Relaxed structures from a DFT study of Ge on N's site at the inversion domain boundary of the type IDB* on (10-10) in GaN (P63mc)

They can include metastable forms and reference structures, such as a clean host or a free molecule. Learned potentials proposed many of the starting structures, and made any amorphous part.

A guest at one site (Ga144GeN143, charge -1), relaxed in r2SCAN:
288
Lattice="9.551 0 0 0 10.3685 0 0 0 33.1744" pbc="T T T"
N 6.367 3.165 0.845
N 0 8.346 0.841
N 3.184 8.346 0.841
N 6.367 8.346 0.822
Ga 0.004 10.3 0.85
Ga 3.18 10.3 0.85
Ga 6.367 10.298 0.81
N 0.003 3.162 0.855
N 3.18 3.162 0.855
Ga 0.001 5.114 0.862
Ga 3.183 5.114 0.862
Ga 6.367 5.113 0.853
N 4.79 0.575 1.714
N 7.945 0.575 1.714
N 1.592 0.563 1.762
Ga 1.592 2.513 1.788
Ga 4.777 2.525 1.775
Ga 7.958 2.525 1.775
N 4.779 5.749 1.764
N 7.956 5.749 1.764
N 1.592 5.752 1.768
Ga 1.592 7.708 1.769
Ga 4.783 7.7 1.752
Ga 7.952 7.7 1.752
Ga 4.806 10.298 3.545
Ga 7.929 10.298 3.545
N 1.592 3.144 3.619
N 4.779 3.159 3.606
N 7.955 3.159 3.606
Ga 1.592 5.094 3.616
Ga 4.782 5.106 3.617
Ga 7.952 5.106 3.617
N 1.592 8.347 3.596
N 4.791 8.344 3.568
N 7.944 8.344 3.568
Ga 1.592 10.304 3.63
N 3.242 0.577 4.435
N 9.493 0.577 4.435
N 6.367 0.565 4.505
Ga 6.367 2.518 4.532
N 3.185 5.737 4.503
N 9.549 5.737 4.503
N 6.367 5.755 4.538
Ga 3.198 7.672 4.474
Ga 6.367 7.705 4.516
Ga 9.536 7.672 4.474
Ga 3.187 2.526 4.559
Ga 9.547 2.526 4.559
Ga 3.414 10.219 6.244
Ga 9.32 10.219 6.244
N 3.271 8.26 6.287
N 9.464 8.26 6.287
N 6.367 8.366 6.349
N 6.367 3.18 6.365
N 3.203 3.258 6.369
N 9.532 3.258 6.369
Ga 6.367 5.112 6.398
Ga -0.001 5.188 6.392
Ga 3.184 5.188 6.392
Ga 6.367 10.313 6.377
Ga 1.592 7.894 7.25
N 4.85 0.598 7.279
N 7.884 0.598 7.279
Ga 1.592 2.64 7.306
Ga 4.764 2.571 7.263
Ga 7.971 2.571 7.263
N 4.795 5.747 7.302
N 7.939 5.747 7.302
N 1.592 5.832 7.269
Ga 4.802 7.709 7.257
Ga 7.932 7.71 7.257
Ge 1.592 0.335 7.37
Ga 4.76 0.67 9.233
Ga 7.975 0.67 9.233
N 4.767 2.655 9.224
N 7.968 2.655 9.224
Ga 1.592 5.872 9.214
Ga 4.78 5.864 9.242
Ga 7.955 5.864 9.242
N 1.592 7.834 9.234
N 4.773 7.852 9.213
N 7.961 7.852 9.213
N 1.592 2.758 9.327
Ga 1.592 0.77 9.538
N 6.367 0.059 10.138
Ga 3.205 3.322 10.144
Ga 6.367 3.276 10.096
Ga 9.529 3.322 10.144
N 6.367 5.229 10.139
N 3.192 5.262 10.14
N 9.543 5.262 10.14
Ga 0.007 8.495 10.104
Ga 3.177 8.495 10.104
Ga 6.367 8.485 10.094
N 3.244 0.063 10.271
N 9.491 0.063 10.271
Ga 6.367 0.704 11.973
N 3.196 2.669 12.004
N 6.367 2.658 11.968
N 9.539 2.669 12.004
Ga 0 5.905 11.97
Ga 3.184 5.905 11.97
Ga 6.367 5.894 11.966
N 3.185 7.849 11.973
N 6.367 7.844 11.958
N 9.549 7.849 11.973
Ga 3.22 0.719 12.06
Ga 9.515 0.719 12.06
N 1.592 0.074 12.928
N 4.806 0.062 12.945
N 7.928 0.062 12.945
Ga 1.592 3.303 12.888
Ga 4.787 3.303 12.893
Ga 7.948 3.303 12.893
N 1.592 5.256 12.89
N 4.778 5.256 12.893
N 7.957 5.256 12.893
Ga 1.592 8.487 12.878
Ga 4.779 8.48 12.879
Ga 7.955 8.48 12.879
Ga 1.592 0.707 14.749
N 1.592 2.66 14.74
N 4.781 2.659 14.743
N 7.953 2.659 14.743
Ga 1.592 5.891 14.72
Ga 4.777 5.89 14.722
Ga 7.958 5.89 14.722
N 1.592 7.843 14.73
N 4.778 7.84 14.731
N 7.957 7.84 14.731
Ga 4.789 0.706 14.756
Ga 7.946 0.706 14.756
Ga 3.185 3.296 15.643
Ga 9.55 3.296 15.643
N 0 5.249 15.645
N 3.184 5.249 15.645
N 6.367 5.25 15.65
Ga 3.185 8.479 15.637
Ga 6.367 8.477 15.643
Ga 9.55 8.479 15.637
N 3.187 0.064 15.662
N 6.367 0.059 15.684
N 9.548 0.064 15.662
Ga 6.367 3.299 15.652
Ga -0.001 0.699 17.488
Ga 3.184 0.699 17.488
Ga 6.367 0.699 17.501
N -0.001 2.652 17.487
N 3.184 2.652 17.487
N 6.367 2.652 17.494
Ga 0 5.883 17.475
Ga 3.184 5.883 17.475
Ga 6.367 5.883 17.479
N 0 7.835 17.482
N 3.184 7.835 17.482
N 6.367 7.834 17.487
N 1.592 0.056 18.405
N 4.773 0.056 18.411
N 7.961 0.056 18.411
Ga 1.592 3.289 18.393
Ga 4.774 3.29 18.397
Ga 7.96 3.29 18.397
N 1.592 5.241 18.396
N 4.775 5.241 18.398
N 7.96 5.241 18.398
Ga 1.592 8.473 18.39
Ga 4.775 8.472 18.393
Ga 7.96 8.472 18.393
Ga 1.592 0.689 20.236
Ga 4.774 0.689 20.24
Ga 7.96 0.689 20.24
N 1.592 2.643 20.234
N 4.775 2.643 20.237
N 7.96 2.643 20.237
Ga 1.592 5.873 20.23
Ga 4.775 5.873 20.232
Ga 7.959 5.873 20.232
N 1.592 7.826 20.231
N 4.775 7.826 20.233
N 7.959 7.826 20.233
Ga 0.001 3.284 21.139
Ga 3.183 3.284 21.139
Ga 6.367 3.284 21.139
N 0 5.233 21.147
N 3.183 5.233 21.147
N 6.367 5.233 21.147
Ga 0 8.468 21.137
Ga 3.183 8.468 21.137
Ga 6.367 8.468 21.137
N 0.001 0.048 21.152
N 3.182 0.048 21.152
N 6.367 0.048 21.152
Ga 0 0.68 22.994
Ga 3.183 0.68 22.994
Ga 6.367 0.68 22.994
N 0 2.624 22.977
N 3.183 2.624 22.977
N 6.367 2.624 22.978
Ga 0 5.864 22.991
Ga 3.183 5.864 22.991
Ga 6.367 5.864 22.992
N 0 7.808 22.975
N 3.184 7.808 22.975
N 6.367 7.808 22.975
N 1.592 0.048 23.869
N 4.775 0.048 23.869
N 7.959 0.048 23.869
Ga 1.592 3.252 23.86
Ga 4.775 3.252 23.86
Ga 7.959 3.252 23.86
N 1.592 5.233 23.869
N 4.775 5.233 23.869
N 7.959 5.233 23.869
Ga 1.592 8.435 23.857
Ga 4.775 8.436 23.858
Ga 7.959 8.436 23.858
N 1.592 3.176 25.801
N 4.775 3.176 25.802
N 7.959 3.176 25.802
Ga 1.592 5.157 25.813
Ga 4.775 5.157 25.813
Ga 7.959 5.157 25.813
N 1.592 8.359 25.799
N 4.775 8.36 25.8
N 7.959 8.36 25.8
Ga 1.592 10.341 25.811
Ga 4.775 10.341 25.812
Ga 7.959 10.341 25.812
N 0 0.601 26.69
N 3.183 0.601 26.69
N 6.367 0.601 26.692
Ga 0 2.545 26.681
Ga 3.183 2.545 26.681
Ga 6.367 2.545 26.681
N 0 5.785 26.694
N 3.183 5.785 26.694
N 6.367 5.785 26.694
Ga 0 7.728 26.678
Ga 3.183 7.728 26.678
Ga 6.367 7.728 26.678
N 0.001 3.177 28.523
N 3.183 3.177 28.523
N 6.367 3.176 28.524
Ga 0.001 5.125 28.535
Ga 3.183 5.125 28.535
Ga 6.367 5.125 28.535
N 0.001 8.361 28.518
N 3.182 8.361 28.518
N 6.367 8.361 28.519
Ga 0.001 10.31 28.529
Ga 3.182 10.31 28.529
Ga 6.367 10.31 28.531
N 1.592 0.583 29.433
N 4.773 0.583 29.428
N 7.961 0.583 29.428
Ga 1.592 2.536 29.442
Ga 4.774 2.536 29.44
Ga 7.96 2.536 29.44
N 1.592 5.766 29.439
N 4.775 5.766 29.437
N 7.96 5.766 29.437
Ga 1.592 7.72 29.437
Ga 4.774 7.72 29.434
Ga 7.961 7.72 29.434
N 1.592 3.169 31.274
N 4.773 3.169 31.272
N 7.962 3.169 31.272
Ga 1.592 5.121 31.282
Ga 4.773 5.12 31.279
Ga 7.961 5.12 31.279
N 1.592 8.353 31.267
N 4.772 8.353 31.264
N 7.962 8.353 31.264
Ga 1.592 10.305 31.274
Ga 4.77 10.306 31.267
Ga 7.964 10.306 31.267
N 0.002 0.575 32.179
N 3.182 0.575 32.179
N 6.367 0.578 32.153
Ga 0.001 2.527 32.199
Ga 3.182 2.527 32.199
Ga 6.367 2.529 32.191
N 0 5.758 32.189
N 3.184 5.758 32.189
N 6.367 5.757 32.181
Ga 0.001 7.711 32.19
Ga 3.183 7.711 32.19
Ga 6.367 7.708 32.176

A guest at one site (Ga144GeN143, charge -1), relaxed in r2SCAN:
288
Lattice="9.551 0 0 0 10.3685 0 0 0 33.1744" pbc="T T T"
N 0 3.199 0.822
N 3.208 3.202 0.81
N 6.342 3.202 0.81
N 3.189 8.381 0.845
N 6.362 8.381 0.845
Ga 0 5.153 0.857
Ga 3.188 5.152 0.857
Ga 6.362 5.152 0.857
N 0 8.383 0.853
Ga 0 10.336 0.859
Ga 3.191 10.333 0.852
Ga 6.36 10.333 0.852
N 1.6 0.61 1.749
N 7.95 0.61 1.749
Ga 1.618 2.564 1.714
Ga 7.933 2.564 1.714
N 4.775 0.607 1.775
Ga 4.775 2.564 1.779
N 1.596 5.793 1.756
N 4.775 5.791 1.775
N 7.955 5.793 1.756
Ga 1.597 7.74 1.773
Ga 4.775 7.744 1.783
Ga 7.954 7.74 1.773
N 1.635 3.209 3.51
N 7.916 3.209 3.51
N 4.775 3.196 3.611
Ga 4.775 5.145 3.629
Ga 1.576 5.163 3.619
Ga 7.975 5.163 3.619
N 1.626 8.398 3.593
N 4.775 8.388 3.612
N 7.925 8.398 3.593
Ga 1.62 10.336 3.599
Ga 4.775 10.349 3.631
Ga 7.931 10.336 3.599
Ga 0 2.485 4.321
N 0 0.53 4.47
N 3.184 0.624 4.547
N 6.367 0.624 4.547
Ga 3.168 2.579 4.544
Ga 6.382 2.579 4.544
N 3.18 5.781 4.537
N 6.37 5.781 4.537
N 0 5.928 4.455
Ga 3.188 7.731 4.535
Ga 6.362 7.731 4.535
Ga 0 7.847 4.503
Ga 0 0.061 6.4
N 3.251 3.216 6.393
N 6.3 3.216 6.393
Ge 0 3.265 6.406
Ga 3.165 5.159 6.404
Ga 6.386 5.159 6.404
Ga 0 5.475 6.372
N 3.217 8.407 6.359
N 6.333 8.407 6.359
N 0 8.455 6.373
Ga 3.212 10.331 6.393
Ga 6.338 10.331 6.393
N 4.775 0.606 7.309
Ga 4.775 2.585 7.301
N 4.775 5.776 7.28
N 1.649 5.95 7.276
N 7.902 5.95 7.276
Ga 4.775 7.743 7.269
Ga 1.614 7.891 7.296
Ga 7.936 7.891 7.296
N 1.645 0.478 7.36
N 7.906 0.478 7.36
Ga 1.785 2.478 7.414
Ga 7.766 2.478 7.414
Ga 4.775 5.824 9.221
Ga 1.594 5.868 9.202
Ga 7.957 5.868 9.202
N 4.775 7.806 9.231
Ga 1.603 0.587 9.296
Ga 7.948 0.587 9.296
Ga 4.775 0.651 9.253
N 4.775 2.631 9.265
N 1.592 7.856 9.262
N 7.959 7.856 9.262
N 1.649 2.549 9.362
N 7.902 2.549 9.362
Ga 0 3.235 10.081
N 0 5.197 10.093
N 3.177 5.206 10.126
N 6.374 5.206 10.126
Ga 0 8.442 10.146
Ga 3.199 8.436 10.131
Ga 6.352 8.436 10.131
N 0 0.004 10.179
N 3.211 0.001 10.174
N 6.339 0.001 10.174
Ga 3.202 3.257 10.174
Ga 6.349 3.257 10.174
Ga 0 5.836 11.943
Ga 0 0.683 11.989
Ga 3.192 0.67 11.992
Ga 6.359 0.67 11.992
N 0 2.629 11.977
N 3.199 2.619 12.022
N 6.351 2.619 12.022
Ga 3.183 5.852 11.963
Ga 6.368 5.852 11.963
N 0 7.787 11.987
N 3.187 7.798 11.984
N 6.363 7.798 11.984
N 1.592 0.025 12.9
N 4.775 0.021 12.916
N 7.958 0.025 12.9
Ga 1.588 3.255 12.886
Ga 4.775 3.262 12.923
Ga 7.962 3.255 12.886
N 1.59 5.209 12.881
N 4.775 5.214 12.89
N 7.961 5.209 12.881
Ga 1.592 8.438 12.882
Ga 4.775 8.439 12.891
Ga 7.959 8.438 12.882
Ga 1.592 0.668 14.727
Ga 4.775 0.668 14.737
Ga 7.959 0.668 14.727
N 1.59 2.62 14.736
N 7.96 2.62 14.736
Ga 1.59 5.852 14.711
Ga 4.775 5.854 14.719
Ga 7.961 5.852 14.711
N 1.592 7.804 14.73
N 4.775 7.804 14.737
N 7.958 7.804 14.73
N 4.775 2.619 14.76
N 0 0.028 15.647
Ga 0 3.261 15.64
Ga 3.179 3.261 15.646
Ga 6.372 3.261 15.646
N 0 5.214 15.639
N 3.181 5.214 15.64
N 6.37 5.214 15.64
Ga 0 8.444 15.635
Ga 3.182 8.444 15.639
Ga 6.369 8.444 15.639
N 3.181 0.028 15.652
N 6.369 0.028 15.652
Ga 0 0.67 17.475
Ga 3.182 0.67 17.479
Ga 6.368 0.67 17.479
N 0 2.623 17.483
N 3.181 2.623 17.488
N 6.369 2.623 17.488
Ga 0 5.854 17.469
Ga 3.182 5.854 17.47
Ga 6.368 5.854 17.47
N 0 7.807 17.479
N 3.183 7.806 17.481
N 6.368 7.806 17.481
N 1.59 0.031 18.397
N 4.775 0.031 18.396
N 7.96 0.031 18.397
Ga 1.59 3.264 18.392
Ga 4.775 3.264 18.39
Ga 7.961 3.264 18.392
N 1.591 5.216 18.391
N 4.775 5.216 18.39
N 7.96 5.216 18.391
Ga 1.591 8.447 18.388
Ga 4.775 8.448 18.388
Ga 7.96 8.447 18.388
Ga 1.591 0.67 20.229
Ga 4.775 0.67 20.229
Ga 7.96 0.67 20.229
N 1.591 2.624 20.231
N 4.775 2.624 20.23
N 7.96 2.624 20.231
Ga 1.591 5.855 20.225
Ga 4.775 5.855 20.224
Ga 7.959 5.855 20.225
N 1.591 7.808 20.229
N 4.775 7.808 20.229
N 7.959 7.808 20.229
N 0 0.033 21.144
N 3.183 0.033 21.143
N 6.367 0.033 21.143
Ga 0 3.269 21.134
Ga 3.183 3.268 21.133
Ga 6.367 3.268 21.133
N 0 5.218 21.141
N 3.183 5.218 21.14
N 6.367 5.217 21.14
Ga 0 8.452 21.134
Ga 3.183 8.453 21.133
Ga 6.367 8.452 21.133
Ga 0 0.671 22.987
Ga 3.183 0.671 22.986
Ga 6.367 0.671 22.986
N 0 2.615 22.972
N 3.183 2.615 22.972
N 6.367 2.615 22.972
Ga 0 5.856 22.984
Ga 3.183 5.856 22.984
Ga 6.367 5.856 22.984
N 0 7.8 22.972
N 3.183 7.8 22.972
N 6.367 7.8 22.972
N 1.592 0.042 23.863
N 4.775 0.042 23.862
N 7.959 0.042 23.863
Ga 1.591 3.247 23.854
Ga 4.775 3.247 23.854
Ga 7.959 3.247 23.854
N 1.592 5.227 23.861
N 4.775 5.227 23.86
N 7.959 5.227 23.861
Ga 1.592 8.43 23.856
Ga 4.775 8.43 23.856
Ga 7.959 8.43 23.856
N 1.591 3.18 25.794
N 4.775 3.179 25.794
N 7.96 3.18 25.794
Ga 1.591 5.16 25.807
Ga 4.775 5.16 25.806
Ga 7.959 5.16 25.807
N 1.591 8.363 25.798
N 4.775 8.363 25.798
N 7.959 8.363 25.798
Ga 1.591 10.344 25.808
Ga 4.775 10.344 25.808
Ga 7.96 10.344 25.808
N 0 0.607 26.688
N 3.183 0.607 26.686
N 6.368 0.607 26.686
Ga 0 2.551 26.675
Ga 3.183 2.551 26.672
Ga 6.368 2.551 26.672
N 0 5.791 26.687
N 3.183 5.792 26.685
N 6.367 5.792 26.685
Ga 0 7.735 26.68
Ga 3.183 7.735 26.678
Ga 6.368 7.735 26.678
N 0 3.191 28.513
N 3.182 3.191 28.508
N 6.369 3.191 28.508
Ga 0 5.14 28.532
Ga 3.183 5.14 28.529
Ga 6.368 5.14 28.529
N 0 8.375 28.52
N 3.182 8.374 28.518
N 6.368 8.374 28.518
Ga 0 10.323 28.532
Ga 3.182 10.323 28.529
Ga 6.368 10.323 28.529
N 1.592 0.6 29.432
N 4.775 0.6 29.426
N 7.959 0.6 29.432
Ga 1.592 2.554 29.431
Ga 4.775 2.553 29.421
Ga 7.958 2.554 29.431
N 1.592 5.785 29.432
N 4.775 5.786 29.427
N 7.958 5.785 29.432
Ga 1.591 7.738 29.441
Ga 4.775 7.738 29.436
Ga 7.959 7.738 29.441
N 4.775 3.197 31.241
N 1.594 3.194 31.258
N 7.956 3.194 31.258
Ga 1.593 5.147 31.278
Ga 4.775 5.147 31.273
Ga 7.958 5.147 31.279
N 1.592 8.378 31.271
N 4.775 8.377 31.265
N 7.959 8.378 31.271
Ga 1.592 10.33 31.278
Ga 4.775 10.328 31.271
Ga 7.958 10.33 31.278
N 0 0.602 32.182
N 3.188 0.602 32.178
N 6.363 0.602 32.178
Ga 0 2.556 32.177
Ga 3.194 2.556 32.171
Ga 6.357 2.556 32.171
N 0 5.789 32.181
N 3.186 5.789 32.181
N 6.364 5.789 32.181
Ga 0 7.741 32.199
Ga 3.186 7.74 32.194
Ga 6.365 7.74 32.194

A guest at one site (Ga144GeN143, charge -1), relaxed in r2SCAN:
288
Lattice="9.551 0 0 0 10.3685 0 0 0 33.1744" pbc="T T T"
N 3.189 3.187 0.842
N 6.362 3.187 0.842
N 0 8.383 0.846
N 3.197 8.371 0.826
N 6.354 8.371 0.826
Ga 3.213 10.325 0.79
Ga 6.337 10.325 0.79
N 0 3.176 0.86
Ga 0 5.127 0.859
Ga 3.189 5.133 0.857
Ga 6.362 5.133 0.857
Ga 0 10.341 0.871
N 1.653 0.602 1.676
N 4.775 0.592 1.747
N 7.898 0.602 1.676
N 1.593 5.786 1.741
N 7.958 5.786 1.741
Ga 1.601 7.722 1.739
Ga 7.95 7.722 1.739
Ga 4.775 2.548 1.778
Ga 1.599 2.554 1.799
Ga 7.952 2.554 1.799
N 4.775 5.777 1.78
Ga 4.775 7.73 1.773
Ga 1.773 10.243 3.501
Ga 7.778 10.243 3.501
N 4.775 3.184 3.615
N 1.645 3.317 3.586
N 7.905 3.317 3.586
Ga 4.775 5.126 3.629
Ga 1.614 5.238 3.615
Ga 7.937 5.238 3.615
N 1.652 8.283 3.576
N 7.899 8.283 3.576
N 4.775 8.373 3.605
Ga 4.775 10.329 3.605
N 3.254 0.602 4.541
N 6.297 0.602 4.541
Ga 3.166 2.548 4.523
Ga 6.384 2.548 4.523
Ga 0 2.84 4.541
Ga 3.211 7.713 4.545
Ga 6.34 7.713 4.545
Ga 0 7.82 4.539
Ge 0 0.62 4.586
N 0 5.83 4.557
N 3.21 5.78 4.572
N 6.34 5.78 4.572
N 3.175 3.174 6.388
N 6.375 3.174 6.388
Ga 3.188 5.119 6.408
Ga 6.362 5.119 6.408
Ga 0 5.227 6.438
N 3.187 8.387 6.383
N 6.364 8.387 6.383
Ga 3.171 10.338 6.392
Ga 6.38 10.338 6.392
N 0 3.312 6.47
N 0 8.283 6.467
Ga 0 10.226 6.671
N 4.775 0.571 7.3
Ga 4.775 2.544 7.264
Ga 1.572 2.552 7.284
Ga 7.979 2.552 7.284
N 1.626 5.771 7.317
N 4.775 5.767 7.298
N 7.925 5.771 7.317
Ga 1.624 7.732 7.297
Ga 7.926 7.732 7.297
Ga 4.775 7.758 7.272
N 1.643 0.566 7.417
N 7.908 0.566 7.417
Ga 4.775 0.654 9.238
N 4.775 2.639 9.229
Ga 4.775 5.846 9.235
N 4.775 7.828 9.231
Ga 1.62 0.683 9.315
Ga 7.931 0.683 9.315
N 1.592 2.658 9.258
N 7.958 2.658 9.258
Ga 1.598 5.841 9.251
Ga 7.953 5.841 9.251
N 1.599 7.825 9.254
N 7.952 7.825 9.254
Ga 0 3.281 10.12
Ga 3.191 3.274 10.113
Ga 6.36 3.274 10.113
N 0 5.225 10.143
N 3.192 5.218 10.145
N 6.359 5.218 10.145
Ga 0 8.461 10.113
Ga 3.189 8.457 10.121
Ga 6.362 8.457 10.121
N 0 0.038 10.165
N 3.207 0.029 10.181
N 6.344 0.029 10.181
Ga 0 0.687 11.989
Ga 3.195 0.688 11.996
Ga 6.356 0.688 11.996
N 0 2.638 11.979
N 3.187 2.637 11.976
N 6.363 2.637 11.976
Ga 0 5.875 11.972
Ga 3.187 5.87 11.973
Ga 6.364 5.87 11.973
N 0 7.823 11.974
N 3.187 7.818 11.977
N 6.364 7.818 11.977
N 1.595 0.043 12.901
N 4.775 0.04 12.918
N 7.956 0.043 12.901
Ga 1.593 3.274 12.879
Ga 4.775 3.275 12.884
Ga 7.958 3.274 12.879
N 1.592 5.228 12.888
N 4.775 5.227 12.895
N 7.959 5.228 12.888
Ga 1.593 8.458 12.879
Ga 4.775 8.457 12.887
Ga 7.958 8.458 12.879
Ga 1.592 0.684 14.727
Ga 4.775 0.684 14.737
Ga 7.958 0.684 14.727
N 1.593 2.636 14.727
N 4.775 2.636 14.731
N 7.958 2.636 14.727
Ga 1.592 5.868 14.718
Ga 4.775 5.867 14.722
Ga 7.959 5.868 14.718
N 1.592 7.82 14.725
N 4.775 7.818 14.731
N 7.959 7.82 14.725
N 0 0.043 15.644
N 3.182 0.042 15.649
N 6.369 0.042 15.649
Ga 0 3.275 15.634
Ga 3.183 3.275 15.637
Ga 6.368 3.275 15.637
N 0 5.227 15.639
N 3.183 5.227 15.641
N 6.368 5.227 15.641
Ga 0 8.458 15.634
Ga 3.183 8.458 15.636
Ga 6.368 8.458 15.636
Ga 0 0.681 17.474
Ga 3.183 0.681 17.477
Ga 6.368 0.681 17.477
N 0 2.634 17.475
N 3.183 2.634 17.477
N 6.368 2.634 17.477
Ga 0 5.865 17.47
Ga 3.183 5.865 17.472
Ga 6.368 5.865 17.472
N 0 7.818 17.474
N 3.183 7.817 17.477
N 6.368 7.817 17.477
N 1.591 0.04 18.392
N 4.775 0.04 18.392
N 7.96 0.04 18.392
Ga 1.591 3.273 18.386
Ga 4.775 3.273 18.387
Ga 7.96 3.273 18.386
N 1.591 5.225 18.389
N 4.775 5.225 18.389
N 7.96 5.225 18.389
Ga 1.591 8.457 18.386
Ga 4.775 8.457 18.386
Ga 7.96 8.457 18.386
Ga 1.592 0.676 20.226
Ga 4.775 0.676 20.227
Ga 7.959 0.676 20.226
N 1.592 2.63 20.224
N 4.775 2.63 20.225
N 7.959 2.63 20.224
Ga 1.592 5.861 20.225
Ga 4.776 5.861 20.225
Ga 7.959 5.861 20.225
N 1.592 7.814 20.223
N 4.775 7.814 20.224
N 7.959 7.814 20.223
N 0 0.037 21.137
N 3.183 0.037 21.138
N 6.368 0.037 21.138
Ga 0 3.273 21.131
Ga 3.184 3.273 21.132
Ga 6.367 3.273 21.132
N 0 5.222 21.138
N 3.184 5.222 21.138
N 6.367 5.222 21.138
Ga 0 8.457 21.13
Ga 3.184 8.457 21.13
Ga 6.367 8.457 21.13
Ga 0 0.673 22.982
Ga 3.184 0.673 22.983
Ga 6.367 0.673 22.983
N 0 2.617 22.967
N 3.184 2.617 22.968
N 6.367 2.617 22.968
Ga 0 5.857 22.984
Ga 3.184 5.857 22.984
Ga 6.367 5.857 22.984
N 0 7.8 22.966
N 3.184 7.8 22.966
N 6.367 7.8 22.966
N 1.591 0.041 23.855
N 4.776 0.042 23.856
N 7.96 0.041 23.855
Ga 1.592 3.246 23.854
Ga 4.776 3.246 23.854
Ga 7.959 3.246 23.854
N 1.592 5.227 23.859
N 4.776 5.227 23.859
N 7.959 5.227 23.859
Ga 1.591 8.429 23.851
Ga 4.776 8.43 23.852
Ga 7.96 8.429 23.851
N 1.591 3.177 25.793
N 4.775 3.177 25.794
N 7.96 3.177 25.793
Ga 1.591 5.157 25.807
Ga 4.775 5.157 25.807
Ga 7.96 5.157 25.807
N 1.591 8.36 25.79
N 4.775 8.36 25.791
N 7.96 8.36 25.79
Ga 1.59 10.342 25.801
Ga 4.775 10.342 25.803
Ga 7.961 10.342 25.801
N 0 0.604 26.679
N 3.181 0.604 26.674
N 6.37 0.604 26.674
Ga 0 2.548 26.677
Ga 3.182 2.548 26.675
Ga 6.369 2.548 26.675
N 0 5.788 26.686
N 3.183 5.788 26.684
N 6.368 5.788 26.684
Ga 0 7.731 26.675
Ga 3.182 7.731 26.672
Ga 6.369 7.731 26.672
N 0 3.185 28.516
N 3.181 3.185 28.514
N 6.37 3.185 28.514
Ga 0 5.134 28.532
Ga 3.182 5.133 28.529
Ga 6.369 5.133 28.529
N 0 8.369 28.512
N 3.181 8.369 28.509
N 6.37 8.369 28.509
Ga 0 10.318 28.524
Ga 3.179 10.318 28.517
Ga 6.372 10.318 28.517
N 1.59 0.594 29.421
N 4.775 0.596 29.396
N 7.961 0.594 29.421
Ga 1.59 2.547 29.44
Ga 4.775 2.548 29.431
Ga 7.96 2.547 29.44
N 1.592 5.778 29.432
N 4.775 5.777 29.425
N 7.959 5.778 29.432
Ga 1.591 7.731 29.435
Ga 4.775 7.729 29.423
Ga 7.96 7.731 29.435
N 4.775 8.367 31.248
Ga 4.775 10.32 31.229
N 1.589 3.185 31.27
N 4.775 3.188 31.258
N 7.962 3.185 31.27
Ga 1.591 5.137 31.281
Ga 4.775 5.136 31.272
Ga 7.96 5.137 31.281
N 1.592 8.369 31.264
N 7.959 8.369 31.264
Ga 1.588 10.324 31.269
Ga 7.963 10.324 31.269
N 3.199 0.598 32.131
N 6.352 0.598 32.131
N 0 0.592 32.176
Ga 0 2.541 32.204
Ga 3.186 2.549 32.19
Ga 6.365 2.549 32.19
N 0 5.779 32.186
N 3.187 5.775 32.181
N 6.364 5.775 32.181
Ga 0 7.735 32.194
Ga 3.189 7.726 32.179
Ga 6.362 7.726 32.179
